Relaxed structures: P-4m2 InGaSb2(001) [zincblende (100)] on Ibam SiS2(010)

8 cells of InGaSb2(001) on 5 of SiS2(010), with [110] along [10-2]; the film is strained by −0.8% and −1.7% in the plane and +1.4% along its normal. The learned potential PET-MAD placed the film on the substrate, for up to three pairs of terminations. DFT then relaxed up to 6 Å on each side of the interface, with the rest of the substrate held and the rest of the film rigid, and the same atoms of each slab alone.

The interface (32 Ga, 32 In, 80 S, 64 Sb and 40 Si atoms), relaxed in r2SCAN+rVV10:
248
Lattice="-11.0491 5.5796 0 -5.5245 -11.1591 0 0 0 57.6" pbc="T T F"
S -8.289 -9.513 7.247
S -13.813 -3.933 7.247
S -8.289 -3.933 7.247
S -2.764 -3.933 7.247
S -8.289 1.646 7.247
S -11.052 -7.218 7.251
S -5.527 -7.218 7.251
S -11.052 -1.639 7.251
S -5.527 -1.639 7.251
S -11.052 3.941 7.251
Si -9.671 -8.367 8.4
Si -6.908 -8.366 8.401
Si -4.146 -8.367 8.4
Si -12.433 -2.786 8.401
Si -9.671 -2.788 8.4
Si -6.908 -2.786 8.401
Si -4.146 -2.788 8.4
Si -1.384 -2.786 8.401
Si -9.671 2.792 8.4
Si -6.908 2.793 8.401
S -5.527 -9.528 9.537
S -8.29 -7.212 9.542
S -11.052 -3.949 9.537
S -5.527 -3.949 9.537
S -13.814 -1.632 9.542
S -8.29 -1.632 9.542
S -2.765 -1.632 9.542
S -11.051 1.631 9.537
S -5.527 1.631 9.537
S -8.29 3.947 9.542
S -11.049 -6.747 12.111
S -5.524 -6.747 12.111
S -13.811 -4.412 12.111
S -8.287 -4.412 12.111
S -2.762 -4.412 12.111
S -11.049 -1.167 12.111
S -5.524 -1.167 12.111
S -8.287 1.167 12.111
S -2.762 1.167 12.111
S -11.049 4.412 12.111
Si -15.193 -5.579 13.239
Si -12.43 -5.579 13.239
Si -9.668 -5.58 13.239
Si -6.906 -5.579 13.239
Si -4.143 -5.58 13.239
Si -12.43 0 13.239
Si -9.668 0 13.239
Si -6.906 0 13.239
Si -4.143 0 13.239
Si -1.381 0 13.239
S -5.525 -9.992 14.367
S -13.811 -6.747 14.367
S -8.287 -6.747 14.367
S -11.049 -4.412 14.367
S -5.525 -4.412 14.367
S -13.811 -1.167 14.367
S -8.287 -1.167 14.367
S -2.762 -1.167 14.367
S -11.049 1.167 14.367
S -5.524 1.167 14.367
S -8.287 -9.537 16.858
S -11.049 -7.202 16.858
S -5.525 -7.202 16.858
S -13.811 -3.957 16.858
S -8.287 -3.957 16.858
S -2.762 -3.957 16.858
S -11.049 -1.623 16.858
S -5.524 -1.622 16.858
S -8.287 1.623 16.858
S -11.049 3.957 16.858
Si -9.668 -8.369 17.986
Si -6.906 -8.369 17.986
Si -4.143 -8.369 17.986
Si -12.43 -2.79 17.986
Si -9.668 -2.79 17.986
Si -6.906 -2.79 17.986
Si -4.143 -2.79 17.986
Si -1.381 -2.79 17.986
Si -9.668 2.79 17.986
Si -6.906 2.79 17.986
S -5.524 -9.537 19.114
S -8.287 -7.202 19.114
S -11.049 -3.957 19.114
S -5.524 -3.957 19.114
S -13.811 -1.623 19.114
S -8.287 -1.623 19.114
S -2.762 -1.622 19.114
S -11.049 1.623 19.114
S -5.524 1.622 19.114
S -8.287 3.957 19.114
S -13.852 -4.437 21.543
S -11.056 -1.179 21.53
S -5.591 -6.751 21.608
S -11.04 -6.715 21.631
S -8.245 -4.393 21.622
S -5.496 -1.166 21.56
S -8.352 1.164 21.608
S -2.746 1.203 21.579
S -2.767 -4.418 21.656
S -11.063 4.384 21.689
Si -4.154 -5.641 22.723
Si -12.427 -5.507 22.707
Si -9.675 -5.505 22.741
Si -12.451 -0.091 22.717
Si -9.681 -0.075 22.727
Si -6.92 -0.018 22.662
Si -4.155 0.051 22.699
Si -15.203 -5.557 22.758
Si -6.918 -5.579 22.798
Si -1.389 0.047 22.757
S -13.839 -1.327 23.748
S -11.065 -4.263 23.766
S -8.255 -1.255 23.778
S -5.583 1.202 23.777
S -5.52 -9.939 23.868
S -13.774 -6.635 23.934
S -5.481 -4.5 23.95
S -2.794 -1.047 23.922
S -8.348 -6.655 23.96
S -11.077 0.971 23.968
Ga -13.787 -6.019 27.24
Ga -8.22 -8.77 27.322
Sb -5.853 -7.947 27.299
Sb -7.907 -3.974 27.299
Ga -5.511 -3.235 27.308
Ga -10.976 -0.392 27.275
Sb -8.605 0.428 27.33
Sb -10.658 4.373 27.298
Sb -11.397 -5.254 27.371
Sb -3.121 -2.481 27.354
Sb -13.335 -1.242 27.382
Sb -5.057 1.565 27.387
In -5.478 -10.162 29.114
In -6.892 -5.975 29.114
In -8.242 -1.785 29.134
In -9.655 2.397 29.133
In -11.017 -7.417 29.197
In -2.724 -4.642 29.186
In -12.359 -3.242 29.174
In -4.071 -0.455 29.159
Sb -8.928 -6.7 30.899
Sb -4.824 -5.311 30.895
Sb -14.461 -3.917 30.89
Sb -10.296 -2.505 30.899
Sb -6.165 -1.125 30.892
Sb -2.007 0.285 30.89
Sb -11.697 1.667 30.902
Sb -7.585 3.059 30.903
Ga -8.244 -8.792 32.382
Ga -4.1 -7.398 32.382
Ga -13.768 -6.003 32.382
Ga -9.625 -4.608 32.382
Ga -5.481 -3.213 32.382
Ga -1.338 -1.818 32.382
Ga -11.006 -0.423 32.382
Ga -6.863 0.972 32.382
Sb -6.173 -8.093 33.895
Sb -11.698 -5.303 33.895
Sb -7.554 -3.908 33.895
Sb -3.411 -2.514 33.895
Sb -13.079 -1.119 33.895
Sb -8.935 0.276 33.895
Sb -4.792 1.671 33.895
Sb -10.316 4.461 33.895
In -5.483 -10.186 35.617
In -11.007 -7.396 35.617
In -6.864 -6.001 35.617
In -2.72 -4.606 35.617
In -12.388 -3.211 35.617
In -8.245 -1.816 35.617
In -4.101 -0.421 35.617
In -9.626 2.368 35.617
Sb -8.935 -6.7 37.357
Sb -4.791 -5.305 37.357
Sb -14.459 -3.91 37.357
Sb -10.316 -2.515 37.357
Sb -6.172 -1.12 37.357
Sb -2.029 0.275 37.357
Sb -11.697 1.67 37.357
Sb -7.553 3.065 37.357
Ga -8.244 -8.792 38.856
Ga -4.1 -7.398 38.856
Ga -13.768 -6.003 38.856
Ga -9.625 -4.608 38.856
Ga -5.481 -3.213 38.856
Ga -1.338 -1.818 38.856
Ga -11.006 -0.423 38.856
Ga -6.863 0.972 38.856
Sb -6.173 -8.093 40.369
Sb -11.698 -5.303 40.369
Sb -7.554 -3.908 40.369
Sb -3.411 -2.514 40.369
Sb -13.079 -1.119 40.369
Sb -8.935 0.276 40.369
Sb -4.792 1.671 40.369
Sb -10.316 4.461 40.369
In -5.483 -10.186 42.091
In -11.007 -7.396 42.091
In -6.864 -6.001 42.091
In -2.72 -4.606 42.091
In -12.388 -3.211 42.091
In -8.245 -1.816 42.091
In -4.101 -0.421 42.091
In -9.626 2.368 42.091
Sb -8.935 -6.7 43.831
Sb -4.791 -5.305 43.831
Sb -14.459 -3.91 43.831
Sb -10.316 -2.515 43.831
Sb -6.172 -1.12 43.831
Sb -2.029 0.275 43.831
Sb -11.697 1.67 43.831
Sb -7.553 3.065 43.831
Ga -8.244 -8.792 45.331
Ga -4.1 -7.398 45.331
Ga -13.768 -6.003 45.331
Ga -9.625 -4.608 45.331
Ga -5.481 -3.213 45.331
Ga -1.338 -1.818 45.331
Ga -11.006 -0.423 45.331
Ga -6.863 0.972 45.331
Sb -6.167 -8.091 46.825
Sb -11.691 -5.302 46.825
Sb -7.559 -3.91 46.825
Sb -3.404 -2.512 46.825
Sb -13.084 -1.12 46.825
Sb -8.929 0.278 46.825
Sb -4.797 1.669 46.825
Sb -10.322 4.459 46.825
In -5.483 -10.187 48.572
In -11.007 -7.397 48.572
In -6.867 -6.003 48.573
In -2.72 -4.607 48.572
In -12.391 -3.213 48.573
In -8.245 -1.817 48.572
In -4.104 -0.423 48.573
In -9.629 2.367 48.573
Ga -4.1 -7.397 50.394
Sb -8.843 -6.983 50.384
Sb -4.887 -5.022 50.38
Ga -9.625 -4.607 50.394
Sb -14.367 -4.194 50.384
Sb -10.412 -2.232 50.38
Ga -1.338 -1.817 50.394
Sb -6.08 -1.404 50.384
Sb -2.125 0.557 50.38
Ga -6.863 0.972 50.394
Sb -11.605 1.386 50.384
Sb -7.649 3.347 50.38

The strained slab of P-4m2 InGaSb2(001) [zincblende (100)] alone (32 Ga, 32 In and 64 Sb atoms), relaxed in r2SCAN+rVV10:
128
Lattice="-11.0491 5.5796 0 -5.5245 -11.1591 0 0 0 38.4" pbc="T T F"
Ga -8.247 -8.788 7.689
Sb -5.875 -7.993 7.681
Ga -13.772 -5.999 7.689
Sb -11.401 -5.203 7.681
Sb -7.858 -4.006 7.679
Ga -5.485 -3.211 7.689
Sb -3.113 -2.413 7.681
Sb -13.383 -1.216 7.679
Ga -11.011 -0.419 7.689
Sb -8.639 0.376 7.681
Sb -5.095 1.573 7.678
Sb -10.62 4.363 7.679
In -5.492 -10.187 9.497
In -11.016 -7.397 9.497
In -6.873 -6.001 9.495
In -2.729 -4.607 9.497
In -12.398 -3.211 9.495
In -8.254 -1.818 9.497
In -4.111 -0.421 9.495
In -9.635 2.368 9.496
Sb -8.944 -6.702 11.244
Sb -4.804 -5.3 11.244
Sb -14.468 -3.913 11.244
Sb -10.328 -2.511 11.243
Sb -6.181 -1.123 11.243
Sb -2.042 0.279 11.244
Sb -11.706 1.667 11.244
Sb -7.566 3.069 11.244
Ga -8.258 -8.792 12.73
Ga -4.114 -7.397 12.73
Ga -13.782 -6.002 12.73
Ga -9.639 -4.607 12.73
Ga -5.496 -3.212 12.73
Ga -1.352 -1.818 12.73
Ga -11.02 -0.423 12.73
Ga -6.877 0.972 12.73
Sb -6.187 -8.093 14.242
Sb -11.712 -5.303 14.242
Sb -7.568 -3.908 14.242
Sb -3.425 -2.513 14.242
Sb -13.093 -1.118 14.242
Sb -8.95 0.277 14.242
Sb -4.806 1.671 14.242
Sb -10.331 4.461 14.242
In -5.497 -10.185 15.965
In -11.021 -7.395 15.965
In -6.878 -6.001 15.965
In -2.734 -4.606 15.965
In -12.402 -3.211 15.965
In -8.259 -1.816 15.965
In -4.116 -0.421 15.965
In -9.64 2.369 15.965
Sb -8.949 -6.699 17.704
Sb -4.805 -5.304 17.704
Sb -14.473 -3.909 17.704
Sb -10.33 -2.515 17.704
Sb -6.186 -1.12 17.704
Sb -2.043 0.275 17.704
Sb -11.711 1.67 17.704
Sb -7.568 3.065 17.704
Ga -8.258 -8.792 19.204
Ga -4.114 -7.397 19.204
Ga -13.782 -6.002 19.204
Ga -9.639 -4.607 19.204
Ga -5.496 -3.212 19.204
Ga -1.352 -1.818 19.204
Ga -11.02 -0.423 19.204
Ga -6.877 0.972 19.204
Sb -6.187 -8.093 20.716
Sb -11.712 -5.303 20.716
Sb -7.568 -3.908 20.716
Sb -3.425 -2.513 20.716
Sb -13.093 -1.118 20.716
Sb -8.95 0.277 20.716
Sb -4.806 1.671 20.716
Sb -10.331 4.461 20.716
In -5.497 -10.185 22.439
In -11.021 -7.395 22.439
In -6.878 -6.001 22.439
In -2.734 -4.606 22.439
In -12.402 -3.211 22.439
In -8.259 -1.816 22.439
In -4.116 -0.421 22.439
In -9.64 2.369 22.439
Sb -8.949 -6.699 24.178
Sb -4.805 -5.304 24.178
Sb -14.473 -3.909 24.178
Sb -10.33 -2.515 24.178
Sb -6.186 -1.12 24.178
Sb -2.043 0.275 24.178
Sb -11.711 1.67 24.178
Sb -7.568 3.065 24.178
Ga -8.258 -8.792 25.678
Ga -4.114 -7.397 25.678
Ga -13.782 -6.002 25.678
Ga -9.639 -4.607 25.678
Ga -5.496 -3.212 25.678
Ga -1.352 -1.818 25.678
Ga -11.02 -0.423 25.678
Ga -6.877 0.972 25.678
Sb -6.181 -8.091 27.172
Sb -11.705 -5.301 27.172
Sb -7.574 -3.91 27.173
Sb -3.418 -2.511 27.172
Sb -13.098 -1.12 27.173
Sb -8.943 0.278 27.172
Sb -4.811 1.67 27.173
Sb -10.336 4.46 27.173
In -5.497 -10.186 28.919
In -11.021 -7.397 28.919
In -6.881 -6.002 28.921
In -2.734 -4.607 28.919
In -12.405 -3.212 28.921
In -8.259 -1.817 28.919
In -4.119 -0.423 28.921
In -9.643 2.367 28.921
Ga -4.114 -7.397 30.742
Sb -8.857 -6.983 30.732
Sb -4.901 -5.022 30.727
Ga -9.639 -4.607 30.742
Sb -14.381 -4.193 30.732
Sb -10.426 -2.232 30.727
Ga -1.352 -1.817 30.742
Sb -6.095 -1.403 30.732
Sb -2.139 0.558 30.727
Ga -6.877 0.973 30.742
Sb -11.619 1.386 30.732
Sb -7.663 3.348 30.727

The interface (32 Ga, 32 In, 80 S, 64 Sb and 40 Si atoms), relaxed in r2SCAN+rVV10:
248
Lattice="-11.0491 5.5796 0 -5.5245 -11.1591 0 0 0 56" pbc="T T F"
S -8.289 -9.513 6.563
S -11.052 -7.218 6.566
S -5.527 -7.218 6.566
S -13.813 -3.933 6.563
S -8.289 -3.933 6.563
S -2.764 -3.933 6.563
S -11.052 -1.639 6.566
S -5.527 -1.639 6.566
S -8.289 1.646 6.563
S -11.052 3.941 6.566
Si -9.671 -8.367 7.716
Si -6.908 -8.366 7.716
Si -4.146 -8.367 7.716
Si -12.433 -2.786 7.716
Si -9.671 -2.788 7.716
Si -6.908 -2.786 7.716
Si -4.146 -2.788 7.716
Si -1.384 -2.786 7.716
Si -9.671 2.792 7.716
Si -6.908 2.793 7.716
S -5.527 -9.528 8.852
S -8.29 -7.212 8.858
S -11.052 -3.949 8.852
S -5.527 -3.949 8.852
S -13.814 -1.632 8.858
S -8.29 -1.632 8.858
S -2.765 -1.632 8.858
S -11.051 1.631 8.852
S -5.527 1.631 8.852
S -8.29 3.947 8.858
S -11.049 -6.747 11.426
S -5.524 -6.747 11.426
S -13.811 -4.412 11.426
S -8.287 -4.412 11.426
S -2.762 -4.412 11.426
S -11.049 -1.167 11.426
S -5.524 -1.167 11.426
S -8.287 1.167 11.426
S -2.762 1.167 11.426
S -11.049 4.412 11.426
Si -15.193 -5.579 12.555
Si -12.43 -5.579 12.555
Si -9.668 -5.58 12.555
Si -6.906 -5.579 12.555
Si -4.143 -5.58 12.555
Si -12.43 0 12.555
Si -9.668 0 12.555
Si -6.906 0 12.555
Si -4.143 0 12.555
Si -1.381 0 12.555
S -5.525 -9.992 13.683
S -13.811 -6.747 13.683
S -8.287 -6.747 13.683
S -11.049 -4.412 13.683
S -5.525 -4.412 13.683
S -13.811 -1.167 13.683
S -8.287 -1.167 13.683
S -2.762 -1.167 13.683
S -11.049 1.167 13.683
S -5.524 1.167 13.683
S -8.287 -9.537 16.173
S -11.049 -7.202 16.173
S -5.525 -7.202 16.173
S -13.811 -3.957 16.173
S -8.287 -3.957 16.173
S -2.762 -3.957 16.173
S -11.049 -1.623 16.173
S -5.524 -1.622 16.173
S -8.287 1.623 16.173
S -11.049 3.957 16.173
Si -9.668 -8.369 17.301
Si -6.906 -8.369 17.301
Si -4.143 -8.369 17.301
Si -12.43 -2.79 17.301
Si -9.668 -2.79 17.301
Si -6.906 -2.79 17.301
Si -4.143 -2.79 17.301
Si -1.381 -2.79 17.301
Si -9.668 2.79 17.301
Si -6.906 2.79 17.301
S -5.524 -9.537 18.43
S -8.287 -7.202 18.43
S -11.049 -3.957 18.43
S -5.524 -3.957 18.43
S -13.811 -1.623 18.43
S -8.287 -1.623 18.43
S -2.762 -1.622 18.43
S -11.049 1.623 18.43
S -5.524 1.622 18.43
S -8.287 3.957 18.43
S -8.302 -4.426 20.836
S -5.507 -1.161 20.836
S -5.496 -6.729 20.94
S -13.817 -4.381 20.9
S -2.699 -4.397 20.949
S -11.103 -1.185 20.948
S -8.303 1.15 20.946
S -2.773 1.171 20.942
S -11.027 4.391 20.894
S -11.041 -6.756 20.953
Si -15.189 -5.571 22.031
Si -12.426 -5.536 22.037
Si -9.671 -5.537 22.036
Si -6.883 -5.507 21.997
Si -6.92 -0.078 22.003
Si -4.134 -0.051 22.032
Si -1.377 -0.038 22.023
Si -4.139 -5.51 22.053
Si -9.663 -0.072 22.052
Si -12.426 -0.002 22.132
S -11.039 -4.34 23.137
S -5.532 -4.271 23.074
S -8.274 -1.312 23.076
S -2.756 -1.245 23.122
S -5.548 -10.039 23.182
S -13.791 -6.676 23.199
S -8.247 -6.633 23.216
S -5.551 1.04 23.225
S -13.867 -1.078 23.282
S -10.985 1.076 23.28
In -8.223 -5.654 26.275
In -5.53 -0.021 26.28
In -13.807 -2.838 26.386
In -10.997 2.745 26.393
Sb -10.763 -6.47 26.642
Sb -2.492 -3.658 26.6
Sb -11.266 -2.002 26.599
Sb -2.994 0.807 26.642
Sb -5.269 -9.246 26.786
Sb -5.73 -4.791 26.794
Sb -8.018 -0.893 26.797
Sb -8.479 3.562 26.78
Ga -9.643 -8.413 28.233
Ga -11.014 -4.228 28.218
Ga -2.739 -1.436 28.221
Ga -12.406 -0.043 28.19
Ga -15.158 -5.63 28.315
Ga -6.873 -2.84 28.331
Ga -8.256 1.339 28.35
Ga -5.498 -7.019 28.351
Sb -7.602 -7.713 29.817
Sb -3.384 -6.327 29.805
Sb -13.072 -4.902 29.802
Sb -8.966 -3.559 29.808
Sb -4.785 -2.113 29.809
Sb -0.677 -0.769 29.801
Sb -10.374 0.653 29.804
Sb -6.156 2.039 29.818
In -6.877 -9.811 31.519
In -12.401 -7.021 31.519
In -8.258 -5.626 31.519
In -4.115 -4.231 31.519
In -13.783 -2.836 31.519
In -9.639 -1.441 31.519
In -5.496 -0.047 31.519
In -11.02 2.743 31.519
Sb -4.804 -9.114 33.259
Sb -10.329 -6.325 33.259
Sb -6.186 -4.93 33.259
Sb -2.042 -3.535 33.259
Sb -11.71 -2.14 33.259
Sb -7.567 -0.745 33.259
Sb -3.423 0.65 33.259
Sb -8.948 3.44 33.259
Ga -9.638 -8.417 34.758
Ga -5.495 -7.023 34.758
Ga -15.162 -5.628 34.758
Ga -11.019 -4.233 34.758
Ga -6.876 -2.838 34.758
Ga -2.732 -1.443 34.758
Ga -12.4 -0.048 34.758
Ga -8.257 1.347 34.758
Sb -7.567 -7.718 36.271
Sb -3.424 -6.323 36.271
Sb -13.092 -4.928 36.271
Sb -8.948 -3.533 36.271
Sb -4.805 -2.139 36.271
Sb -0.662 -0.744 36.271
Sb -10.33 0.651 36.271
Sb -6.186 2.046 36.271
In -6.877 -9.811 37.993
In -12.401 -7.021 37.993
In -8.258 -5.626 37.993
In -4.115 -4.231 37.993
In -13.783 -2.836 37.993
In -9.639 -1.441 37.993
In -5.496 -0.047 37.993
In -11.02 2.743 37.993
Sb -4.804 -9.114 39.733
Sb -10.329 -6.325 39.733
Sb -6.186 -4.93 39.733
Sb -2.042 -3.535 39.733
Sb -11.71 -2.14 39.733
Sb -7.567 -0.745 39.733
Sb -3.423 0.65 39.733
Sb -8.948 3.44 39.733
Ga -9.638 -8.417 41.233
Ga -5.495 -7.023 41.233
Ga -15.162 -5.628 41.233
Ga -11.019 -4.233 41.233
Ga -6.876 -2.838 41.233
Ga -2.732 -1.443 41.233
Ga -12.4 -0.048 41.233
Ga -8.257 1.347 41.233
Sb -7.567 -7.718 42.745
Sb -3.424 -6.323 42.745
Sb -13.092 -4.928 42.745
Sb -8.948 -3.533 42.745
Sb -4.805 -2.139 42.745
Sb -0.662 -0.744 42.745
Sb -10.33 0.651 42.745
Sb -6.186 2.046 42.745
In -6.877 -9.811 44.468
In -12.401 -7.021 44.468
In -8.258 -5.626 44.468
In -4.115 -4.231 44.468
In -13.783 -2.836 44.468
In -9.639 -1.441 44.468
In -5.496 -0.047 44.468
In -11.02 2.743 44.468
Sb -4.827 -9.125 46.199
Sb -10.351 -6.335 46.199
Sb -6.162 -4.922 46.203
Sb -2.064 -3.545 46.199
Sb -11.687 -2.132 46.203
Sb -7.589 -0.756 46.199
Sb -3.4 0.658 46.203
Sb -8.925 3.448 46.203
Ga -9.648 -8.419 47.744
Ga -5.502 -7.029 47.741
Ga -15.172 -5.629 47.744
Ga -11.026 -4.239 47.741
Ga -6.885 -2.84 47.744
Ga -2.739 -1.449 47.741
Ga -12.41 -0.05 47.744
Ga -8.264 1.341 47.741
Sb -7.722 -7.275 49.306
Sb -13.246 -4.485 49.306
Sb -8.808 -3.978 49.308
Sb -4.959 -1.695 49.306
Sb -14.332 -1.188 49.308
Sb -10.484 1.095 49.306
Sb -6.045 1.602 49.308
Sb -11.57 4.391 49.308
In -6.876 -9.808 49.476
In -12.401 -7.018 49.476
In -4.114 -4.229 49.476
In -9.639 -1.439 49.476

The strained slab of P-4m2 InGaSb2(001) [zincblende (100)] alone (32 Ga, 32 In and 64 Sb atoms), relaxed in r2SCAN+rVV10:
128
Lattice="-11.0491 5.5796 0 -5.5245 -11.1591 0 0 0 38.4" pbc="T T F"
In -8.258 -5.627 7.641
In -13.783 -2.837 7.642
In -5.496 -0.047 7.643
In -11.021 2.742 7.642
Sb -5.255 -9.256 7.919
Sb -10.779 -6.467 7.918
Sb -5.741 -4.779 7.918
Sb -2.493 -3.677 7.918
Sb -11.265 -1.989 7.92
Sb -8.017 -0.887 7.919
Sb -2.978 0.801 7.919
Sb -8.503 3.59 7.918
Ga -9.644 -8.413 9.499
Ga -5.5 -7.018 9.502
Ga -15.169 -5.624 9.498
Ga -11.024 -4.229 9.502
Ga -6.882 -2.834 9.499
Ga -2.737 -1.439 9.502
Ga -12.407 -0.044 9.499
Ga -8.262 1.351 9.502
Sb -7.579 -7.7 11.038
Sb -3.424 -6.335 11.039
Sb -13.104 -4.911 11.038
Sb -8.948 -3.546 11.039
Sb -4.817 -2.121 11.038
Sb -0.662 -0.756 11.039
Sb -10.342 0.669 11.038
Sb -6.186 2.034 11.038
In -6.888 -9.809 12.749
In -12.412 -7.019 12.749
In -8.269 -5.624 12.749
In -4.125 -4.229 12.749
In -13.793 -2.834 12.749
In -9.65 -1.44 12.749
In -5.506 -0.045 12.749
In -11.031 2.745 12.749
Sb -4.815 -9.113 14.489
Sb -10.34 -6.323 14.489
Sb -6.196 -4.928 14.489
Sb -2.053 -3.533 14.489
Sb -11.721 -2.138 14.489
Sb -7.577 -0.743 14.489
Sb -3.434 0.652 14.489
Sb -8.959 3.441 14.489
Ga -9.649 -8.416 15.988
Ga -5.505 -7.021 15.988
Ga -15.173 -5.626 15.988
Ga -11.03 -4.231 15.988
Ga -6.887 -2.836 15.988
Ga -2.743 -1.441 15.988
Ga -12.411 -0.046 15.988
Ga -8.268 1.349 15.988
Sb -7.578 -7.716 17.501
Sb -3.435 -6.321 17.501
Sb -13.103 -4.926 17.501
Sb -8.959 -3.531 17.501
Sb -4.816 -2.137 17.501
Sb -0.673 -0.742 17.501
Sb -10.34 0.653 17.501
Sb -6.197 2.048 17.501
In -6.888 -9.809 19.223
In -12.412 -7.019 19.223
In -8.269 -5.624 19.223
In -4.125 -4.229 19.223
In -13.793 -2.834 19.223
In -9.65 -1.44 19.223
In -5.506 -0.045 19.223
In -11.031 2.745 19.223
Sb -4.815 -9.113 20.963
Sb -10.34 -6.323 20.963
Sb -6.196 -4.928 20.963
Sb -2.053 -3.533 20.963
Sb -11.721 -2.138 20.963
Sb -7.577 -0.743 20.963
Sb -3.434 0.652 20.963
Sb -8.959 3.441 20.963
Ga -9.649 -8.416 22.462
Ga -5.505 -7.021 22.462
Ga -15.173 -5.626 22.462
Ga -11.03 -4.231 22.462
Ga -6.887 -2.836 22.462
Ga -2.743 -1.441 22.462
Ga -12.411 -0.046 22.462
Ga -8.268 1.349 22.462
Sb -7.578 -7.716 23.975
Sb -3.435 -6.321 23.975
Sb -13.103 -4.926 23.975
Sb -8.959 -3.531 23.975
Sb -4.816 -2.137 23.975
Sb -0.673 -0.742 23.975
Sb -10.34 0.653 23.975
Sb -6.197 2.048 23.975
In -6.888 -9.809 25.697
In -12.412 -7.019 25.697
In -8.269 -5.624 25.697
In -4.125 -4.229 25.697
In -13.793 -2.834 25.697
In -9.65 -1.44 25.697
In -5.506 -0.045 25.697
In -11.031 2.745 25.697
Sb -4.837 -9.123 27.429
Sb -10.362 -6.333 27.429
Sb -6.173 -4.92 27.433
Sb -2.075 -3.543 27.429
Sb -11.698 -2.13 27.433
Sb -7.6 -0.754 27.429
Sb -3.411 0.66 27.433
Sb -8.935 3.45 27.433
Ga -9.659 -8.417 28.974
Ga -5.513 -7.027 28.971
Ga -15.183 -5.628 28.974
Ga -11.037 -4.237 28.971
Ga -6.896 -2.838 28.974
Ga -2.75 -1.447 28.971
Ga -12.421 -0.048 28.974
Ga -8.275 1.343 28.971
Sb -7.732 -7.273 30.536
Sb -13.257 -4.483 30.536
Sb -8.818 -3.976 30.537
Sb -4.97 -1.693 30.536
Sb -14.343 -1.186 30.537
Sb -10.495 1.097 30.536
Sb -6.056 1.603 30.537
Sb -11.581 4.393 30.537
In -6.887 -9.806 30.706
In -12.412 -7.017 30.706
In -4.125 -4.227 30.706
In -9.649 -1.437 30.706
